Relaxed structures: Sr2AlTaO6

In Sr2AlTaO6, a fraction x of the Sr atoms was replaced by Ba. Every composition used one cell of 10 atoms with 2 of these sites, and the atoms and the lattice relaxed.

BaSrAlTaO6 (F-43m), relaxed in PBEsol (Quantum ESPRESSO):
{"group": "F-43m", "cell": {"a": 7.869}, "sites": [["Al", "4a", 0, 0, 0], ["Ba", "4d", 0.25, 0.25, 0.75], ["O", "24f", 0, 0, 0.2466], ["Sr", "4c", 0.25, 0.25, 0.25], ["Ta", "4b", 0, 0, 0.5]]}

BaSrAlTaO6 (F-43m), relaxed in LDA (GPAW):
{"group": "F-43m", "cell": {"a": 7.799}, "sites": [["Al", "4a", 0, 0, 0], ["Ba", "4d", 0.25, 0.25, 0.75], ["O", "24f", 0, 0, 0.2467], ["Sr", "4c", 0.25, 0.25, 0.25], ["Ta", "4b", 0, 0, 0.5]]}
